Relaxed structures from a DFT study of one Pd atom on free-standing pristine monolayer 1T-SnS2

They can include metastable forms and reference structures, such as a clean host or a free molecule. Learned potentials proposed many of the starting structures, and made any amorphous part.

A slab (PdS32Sn16), relaxed in r2SCAN+rVV10:
49
Lattice="14.6204 0 0 -7.3102 12.6617 0 0 0 17" pbc="T T F"
S 8.222 8.824 6.856
S -4.445 12.208 6.856
S 6.268 12.208 6.856
S 4.563 2.635 7.032
S 8.222 2.639 7.031
S 11.881 2.635 7.032
S 0.912 2.666 7.007
S -0.916 5.804 6.996
S 2.74 5.804 6.996
S 6.396 5.809 7.032
S 10.048 5.809 7.032
S -2.72 8.957 7.007
S 0.912 8.97 6.996
S 4.544 8.957 7.007
S -0.921 12.134 7.032
S 2.744 12.134 7.032
Sn -6.398 11.08 7.689
Sn -0.905 1.629 8.511
Sn 2.728 1.629 8.511
Sn 6.393 1.583 8.5
Sn 10.051 1.583 8.499
Sn -2.732 4.755 8.483
Sn 0.912 4.766 8.468
Sn 4.556 4.755 8.483
Sn 8.222 4.751 8.499
Sn -4.526 7.901 8.511
Sn -0.902 7.907 8.468
Sn 2.726 7.907 8.468
Sn 6.349 7.901 8.511
Sn -2.709 11.048 8.511
Sn 4.533 11.048 8.51
Sn 0.912 11.067 8.483
S 4.542 0.514 9.941
S 11.902 0.515 9.941
S 0.912 6.86 9.936
S 8.222 6.888 9.941
S 8.222 0.522 9.951
S 0.912 0.746 10.01
S -0.923 3.742 9.951
S 2.746 3.742 9.952
S 6.389 3.697 9.951
S 10.055 3.697 9.951
S -2.705 6.829 9.952
S 4.529 6.829 9.952
S -4.382 9.916 10.011
S 6.206 9.916 10.011
S -0.871 10.007 9.951
S 2.695 10.007 9.951
Pd 8.222 11.079 10.144

A slab (PdS32Sn16), relaxed in r2SCAN+rVV10:
49
Lattice="14.6204 0 0 -7.3102 12.6617 0 0 0 17" pbc="T T F"
S 6.395 12.135 6.327
S 0.958 2.672 6.458
S 11.831 2.671 6.459
S -0.916 5.809 6.505
S 2.756 5.795 6.536
S 10.034 5.795 6.535
S 4.562 8.913 6.458
S 8.227 8.912 6.458
S -2.739 8.968 6.505
S 0.908 8.967 6.506
S -4.52 12.159 6.458
S -0.915 12.154 6.535
S 2.688 12.159 6.459
S 4.581 2.647 6.572
S 8.208 2.647 6.572
S 6.394 5.787 6.572
Sn -0.915 1.602 7.786
Sn -6.383 11.07 7.786
Sn 4.551 11.071 7.786
Sn 2.75 1.59 7.997
Sn 6.394 1.578 8.044
Sn 10.039 1.59 7.997
Sn -2.741 4.752 7.974
Sn 0.91 4.754 7.974
Sn 4.561 4.752 8.045
Sn 8.227 4.752 8.044
Sn -4.567 7.915 7.974
Sn -0.916 7.914 7.968
Sn 2.735 7.915 7.974
Sn 6.394 7.901 7.997
Sn -2.742 11.077 7.974
Sn 0.909 11.076 7.975
S 0.81 0.469 9.35
S 11.979 0.47 9.35
S -0.916 3.657 9.387
S -2.737 6.863 9.437
S 0.906 6.863 9.437
S -4.603 10.043 9.387
S -0.916 10.018 9.437
S 2.771 10.043 9.387
S 6.394 10.142 9.35
S 4.56 0.503 9.475
S 8.229 0.503 9.475
S 2.713 3.701 9.476
S 6.395 3.694 9.506
S 10.075 3.701 9.475
S 4.548 6.878 9.475
S 8.241 6.879 9.475
Pd 6.395 12.135 10.673

A slab (PdS32Sn16), relaxed in r2SCAN+rVV10:
49
Lattice="14.6204 0 0 -7.3102 12.6617 0 0 0 17" pbc="T T F"
S 0.912 2.595 6.327
S 4.619 2.62 6.458
S 8.222 2.615 6.536
S 11.826 2.62 6.458
S -0.963 5.794 6.458
S 2.786 5.794 6.458
S -2.76 8.917 6.536
S 0.912 8.931 6.504
S 4.584 8.917 6.536
S -4.566 12.035 6.459
S 6.389 12.035 6.459
S -0.912 12.09 6.504
S 2.736 12.09 6.504
S 6.409 5.77 6.573
S 10.035 5.77 6.573
S 8.222 8.91 6.573
Sn 2.755 1.531 7.786
Sn 13.688 1.531 7.786
Sn 0.912 4.725 7.786
Sn 6.397 1.537 7.974
Sn 10.047 1.537 7.974
Sn 4.579 4.713 7.997
Sn 8.222 4.7 8.046
Sn 11.865 4.713 7.997
Sn -0.914 7.875 7.973
Sn 2.737 7.875 7.973
Sn 6.389 7.875 8.046
Sn 10.055 7.875 8.046
Sn -2.739 11.037 7.974
Sn 0.912 11.037 7.967
Sn 4.563 11.037 7.974
Sn 8.222 11.024 7.998
S -0.814 3.592 9.35
S 2.637 3.592 9.35
S 4.535 0.504 9.387
S 8.222 0.478 9.437
S 11.909 0.504 9.387
S 0.912 0.603 9.35
S 0.912 6.78 9.386
S -0.909 9.985 9.436
S 2.733 9.985 9.436
S 6.387 3.625 9.475
S 10.057 3.625 9.475
S -2.717 6.823 9.475
S 4.541 6.823 9.475
S 8.222 6.816 9.508
S -4.552 10.001 9.476
S 6.375 10.001 9.476
Pd 0.912 2.596 10.673
